Relaxed structures: P63mc GaN(0001)A on P63/mmc MoTe2(0001)

4 cells of GaN(0001)A on 3 of MoTe2(0001), with [2-1-10] along [1-100]; the film is strained by −3.5% and −3.5% in the plane and +1.8% along its normal. The learned potential PET-MAD placed the film on the substrate, for up to three pairs of terminations. DFT then relaxed up to 6 Å on each side of the interface, with the rest of the substrate held and the rest of the film rigid, and the same atoms of each slab alone.

The interface (36 Ga, 12 Mo, 36 N and 24 Te atoms), relaxed in r2SCAN+rVV10:
108
Lattice="0 6.1415 0 -5.3187 -3.0708 0 0 0 64" pbc="T T F"
Te -3.551 -2.047 7.238
Te -1.778 1.024 7.238
Te -0.005 4.094 7.238
Mo -1.78 -1.023 9.027
Mo -3.553 2.048 9.027
Mo -0.007 2.048 9.027
Te -3.552 -2.047 10.821
Te -1.779 1.024 10.821
Te -0.006 4.094 10.821
Te -1.773 -1.024 14.299
Te -3.546 2.047 14.299
Te 0 2.047 14.299
Mo -3.546 -2.047 16.094
Mo -1.773 1.024 16.094
Mo 0 4.094 16.094
Te -1.773 -1.024 17.89
Te -3.546 2.047 17.89
Te 0 2.047 17.89
Te -3.546 -2.047 21.419
Te -1.773 1.024 21.419
Te 0 4.094 21.419
Mo -1.773 -1.024 23.214
Mo -3.546 2.047 23.214
Mo 0 2.047 23.214
Te -3.546 -2.047 25.009
Te -1.773 1.024 25.009
Te 0 4.094 25.009
Te -5.304 -1.006 28.445
Te -3.532 2.061 28.366
Te -1.762 -1.007 28.696
Mo -5.027 0.962 30.324
Mo -1.826 1.323 30.324
Mo -3.746 3.906 30.324
Te -1.762 -1.008 31.655
Te -5.304 -1.007 32.251
Te -3.533 2.06 32.283
N -1.756 -1.009 33.697
Ga -3.421 -1.004 34.943
Ga -0.917 0.434 34.94
Ga -0.924 3.688 34.942
Ga -3.527 2.062 35.118
N -5.299 -1.007 35.514
N -2.644 0.544 35.763
N -5.284 2.059 35.762
N -2.652 3.585 35.764
Ga -5.299 -1.007 37.559
Ga -2.641 0.531 37.685
Ga -5.296 2.063 37.685
Ga -2.642 3.596 37.685
N -3.546 -1.007 38.328
N -0.857 0.545 38.329
N -0.858 3.582 38.328
N -3.527 2.063 38.366
Ga -3.526 -1.007 40.282
Ga -0.867 0.528 40.282
Ga -3.526 2.063 40.282
Ga -0.867 3.599 40.282
N -5.3 -1.007 40.983
N -2.64 0.528 40.983
N -5.3 2.063 40.983
N -2.64 3.599 40.983
Ga -5.3 -1.007 42.92
Ga -2.64 0.528 42.92
Ga -5.3 2.063 42.92
Ga -2.64 3.599 42.92
N -3.527 -1.007 43.62
N -0.867 0.528 43.62
N -3.527 2.064 43.62
N -0.867 3.599 43.62
Ga -3.526 -1.007 45.557
Ga -0.867 0.528 45.557
Ga -3.526 2.063 45.557
Ga -0.867 3.599 45.557
N -5.3 -1.007 46.257
N -2.64 0.528 46.257
N -5.3 2.063 46.257
N -2.64 3.599 46.257
Ga -5.3 -1.007 48.194
Ga -2.64 0.528 48.194
Ga -5.3 2.063 48.194
Ga -2.64 3.599 48.194
N -3.527 -1.007 48.895
N -0.867 0.528 48.895
N -3.527 2.064 48.895
N -0.867 3.599 48.895
Ga -3.526 -1.007 50.831
Ga -0.867 0.528 50.831
Ga -3.526 2.063 50.831
Ga -0.867 3.599 50.831
N -5.3 -1.007 51.532
N -2.64 0.528 51.532
N -5.3 2.063 51.532
N -2.64 3.599 51.532
Ga -5.299 -1.007 53.468
Ga -2.649 0.546 53.471
Ga -5.278 2.064 53.471
Ga -2.649 3.582 53.47
N -3.525 2.064 54.141
N -3.537 -1.007 54.158
N -0.862 0.537 54.157
N -0.861 3.59 54.157
Ga -3.325 -1.01 56.09
Ga -0.965 0.35 56.089
Ga -3.522 2.062 56.149
Ga -0.962 3.765 56.092
N -2.653 0.551 56.768
N -5.266 2.06 56.766
N -2.653 3.572 56.766

The strained slab of P63mc GaN(0001)A alone (36 Ga and 36 N atoms), relaxed in r2SCAN+rVV10:
72
Lattice="0 6.1415 0 -5.3187 -3.0708 0 0 0 38.4" pbc="T T F"
N -1.75 -1.004 7.645
Ga -3.345 -1.004 8.799
Ga -0.953 0.377 8.799
Ga -0.953 3.756 8.799
N -5.296 -1.004 9.25
Ga -3.523 2.067 9.429
N -2.634 0.527 9.77
N -5.302 2.067 9.77
N -2.634 3.607 9.77
Ga -5.296 -1.002 11.43
Ga -2.628 0.52 11.678
Ga -5.311 2.069 11.678
Ga -2.629 3.617 11.678
N -3.564 -1.002 12.297
N -0.842 0.57 12.297
N -3.523 2.069 12.344
N -0.842 3.568 12.297
Ga -3.522 -1 14.248
Ga -0.863 0.535 14.248
Ga -3.522 2.071 14.248
Ga -0.863 3.606 14.248
N -5.296 -1 14.949
N -2.636 0.535 14.949
N -5.296 2.071 14.949
N -2.636 3.606 14.949
Ga -5.296 -1 16.886
Ga -2.636 0.535 16.886
Ga -5.296 2.071 16.886
Ga -2.636 3.606 16.886
N -3.523 -1 17.586
N -0.863 0.536 17.586
N -3.523 2.071 17.586
N -0.863 3.607 17.586
Ga -3.522 -1 19.523
Ga -0.863 0.535 19.523
Ga -3.522 2.071 19.523
Ga -0.863 3.606 19.523
N -5.296 -1 20.223
N -2.636 0.535 20.223
N -5.296 2.071 20.223
N -2.636 3.606 20.223
Ga -5.296 -1 22.16
Ga -2.636 0.535 22.16
Ga -5.296 2.071 22.16
Ga -2.636 3.606 22.16
N -3.523 -1 22.861
N -0.863 0.536 22.861
N -3.523 2.071 22.861
N -0.863 3.607 22.861
Ga -3.522 -1 24.797
Ga -0.863 0.535 24.797
Ga -3.522 2.071 24.797
Ga -0.863 3.606 24.797
N -5.296 -1 25.498
N -2.636 0.535 25.498
N -5.296 2.071 25.498
N -2.636 3.606 25.498
Ga -5.295 -1 27.434
Ga -2.645 0.553 27.437
Ga -5.274 2.071 27.437
Ga -2.645 3.59 27.436
N -3.533 -0.999 28.124
N -0.858 0.544 28.123
N -3.521 2.071 28.107
N -0.858 3.598 28.123
Ga -3.321 -1.003 30.056
Ga -0.961 0.357 30.055
Ga -3.518 2.069 30.115
Ga -0.958 3.772 30.058
N -2.649 0.558 30.734
N -5.262 2.067 30.732
N -2.649 3.579 30.732

The interface (36 Ga, 12 Mo, 36 N and 24 Te atoms), relaxed in r2SCAN+rVV10:
108
Lattice="0 6.1415 0 -5.3187 -3.0708 0 0 0 64.8" pbc="T T F"
Te -3.551 -2.047 6.8
Te -1.778 1.024 6.8
Te -0.005 4.094 6.8
Mo -1.78 -1.023 8.589
Mo -3.553 2.048 8.589
Mo -0.007 2.048 8.589
Te -3.552 -2.047 10.383
Te -1.779 1.024 10.383
Te -0.006 4.094 10.383
Te -1.773 -1.024 13.861
Te -3.546 2.047 13.861
Te 0 2.047 13.861
Mo -3.546 -2.047 15.656
Mo -1.773 1.024 15.656
Mo 0 4.094 15.656
Te -1.773 -1.024 17.452
Te -3.546 2.047 17.452
Te 0 2.047 17.452
Te -3.546 -2.047 20.981
Te -1.773 1.024 20.981
Te 0 4.094 20.981
Mo -1.773 -1.024 22.776
Mo -3.546 2.047 22.776
Mo 0 2.047 22.776
Te -3.546 -2.047 24.571
Te -1.773 1.024 24.571
Te 0 4.094 24.571
Te -5.26 -0.999 28.042
Te -3.492 2.069 28.047
Te -1.719 5.147 28.041
Mo -5.271 1.048 29.84
Mo -1.711 1.05 29.842
Mo -3.486 4.121 29.841
Te -5.246 -0.995 31.625
Te -1.719 -0.987 31.627
Te -3.498 2.062 31.617
Ga -4.373 -1.446 34.621
Ga -1.565 -0.021 34.621
Ga -4.209 1.702 34.608
N -3.384 0.08 35.019
N -0.837 1.621 35.002
N -3.315 3.242 34.998
N -0.674 4.578 34.997
Ga -0.76 1.624 36.938
Ga -3.349 3.178 36.934
Ga -0.707 4.644 36.932
Ga -3.38 0.079 37.042
N -4.29 -1.455 37.655
N -1.595 0.054 37.656
N -4.25 1.636 37.656
N -1.605 3.15 37.681
Ga -4.261 -1.456 39.599
Ga -1.602 0.08 39.599
Ga -4.261 1.615 39.599
Ga -1.602 3.151 39.599
N -3.375 0.08 40.3
N -0.716 1.615 40.3
N -3.375 3.151 40.3
N -0.716 4.686 40.3
Ga -3.375 0.08 42.237
Ga -0.716 1.615 42.237
Ga -3.375 3.151 42.237
Ga -0.716 4.686 42.237
N -4.262 -1.455 42.938
N -1.602 0.08 42.938
N -4.262 1.615 42.938
N -1.602 3.151 42.938
Ga -4.261 -1.456 44.874
Ga -1.602 0.08 44.874
Ga -4.261 1.615 44.874
Ga -1.602 3.151 44.874
N -3.375 0.08 45.574
N -0.716 1.615 45.574
N -3.375 3.151 45.574
N -0.716 4.686 45.574
Ga -3.375 0.08 47.511
Ga -0.716 1.615 47.511
Ga -3.375 3.151 47.511
Ga -0.716 4.686 47.511
N -4.262 -1.455 48.212
N -1.602 0.08 48.212
N -4.262 1.615 48.212
N -1.602 3.151 48.212
Ga -4.261 -1.456 50.149
Ga -1.602 0.08 50.149
Ga -4.261 1.615 50.149
Ga -1.602 3.151 50.149
N -3.375 0.08 50.849
N -0.716 1.615 50.849
N -3.375 3.151 50.849
N -0.716 4.686 50.849
Ga -3.377 0.085 52.813
Ga -0.717 1.614 52.794
Ga -3.378 3.145 52.812
Ga -0.711 4.686 52.814
N -4.269 -1.456 53.452
N -1.599 0.085 53.459
N -4.261 1.615 53.465
N -1.599 3.144 53.455
Ga -4.237 -1.459 55.438
Ga -1.616 3.168 55.448
Ga -1.616 0.057 55.453
Ga -4.264 1.612 55.513
N -3.378 0.073 56.011
N -3.377 3.15 56.01
N -0.721 4.682 56.014
N -0.714 1.613 56.084
Ga -0.651 1.64 58.011

The strained slab of P63mc GaN(0001)A alone (36 Ga and 36 N atoms), relaxed in r2SCAN+rVV10:
72
Lattice="0 6.1415 0 -5.3187 -3.0708 0 0 0 38.4" pbc="T T F"
Ga -4.28 -1.501 7.537
Ga -1.533 0.086 7.537
Ga -4.284 1.671 7.538
N -0.749 1.698 7.847
N -3.278 3.155 7.847
N -0.752 4.615 7.847
N -3.365 0.086 7.872
Ga -0.723 1.652 9.791
Ga -3.331 3.157 9.791
Ga -0.724 4.663 9.791
Ga -3.365 0.087 9.914
N -4.258 -1.46 10.514
N -1.579 0.087 10.515
N -4.259 1.634 10.514
N -1.593 3.158 10.544
Ga -4.252 -1.446 12.462
Ga -1.592 0.089 12.462
Ga -4.252 1.625 12.462
Ga -1.592 3.16 12.462
N -3.366 0.089 13.162
N -0.706 1.625 13.162
N -3.366 3.16 13.162
N -0.706 4.695 13.162
Ga -3.366 0.089 15.1
Ga -0.706 1.625 15.1
Ga -3.366 3.16 15.1
Ga -0.706 4.695 15.1
N -4.252 -1.446 15.8
N -1.593 0.089 15.8
N -4.252 1.625 15.8
N -1.593 3.16 15.8
Ga -4.252 -1.446 17.737
Ga -1.592 0.089 17.737
Ga -4.252 1.625 17.737
Ga -1.592 3.16 17.737
N -3.366 0.089 18.437
N -0.706 1.625 18.437
N -3.366 3.16 18.437
N -0.706 4.695 18.437
Ga -3.366 0.089 20.374
Ga -0.706 1.625 20.374
Ga -3.366 3.16 20.374
Ga -0.706 4.695 20.374
N -4.252 -1.446 21.075
N -1.593 0.089 21.075
N -4.252 1.625 21.075
N -1.593 3.16 21.075
Ga -4.252 -1.446 23.011
Ga -1.592 0.089 23.011
Ga -4.252 1.625 23.011
Ga -1.592 3.16 23.011
N -3.366 0.089 23.712
N -0.706 1.625 23.712
N -3.366 3.16 23.712
N -0.706 4.695 23.712
Ga -3.367 0.094 25.676
Ga -0.707 1.623 25.657
Ga -3.368 3.154 25.675
Ga -0.701 4.695 25.677
N -4.259 -1.447 26.314
N -1.589 0.095 26.322
N -4.252 1.624 26.327
N -1.59 3.153 26.318
Ga -4.227 -1.45 28.301
Ga -1.606 0.066 28.316
Ga -1.606 3.177 28.31
Ga -4.254 1.621 28.375
N -3.368 0.082 28.874
N -0.705 1.622 28.946
N -3.368 3.159 28.873
N -0.711 4.691 28.876
Ga -0.641 1.649 30.874
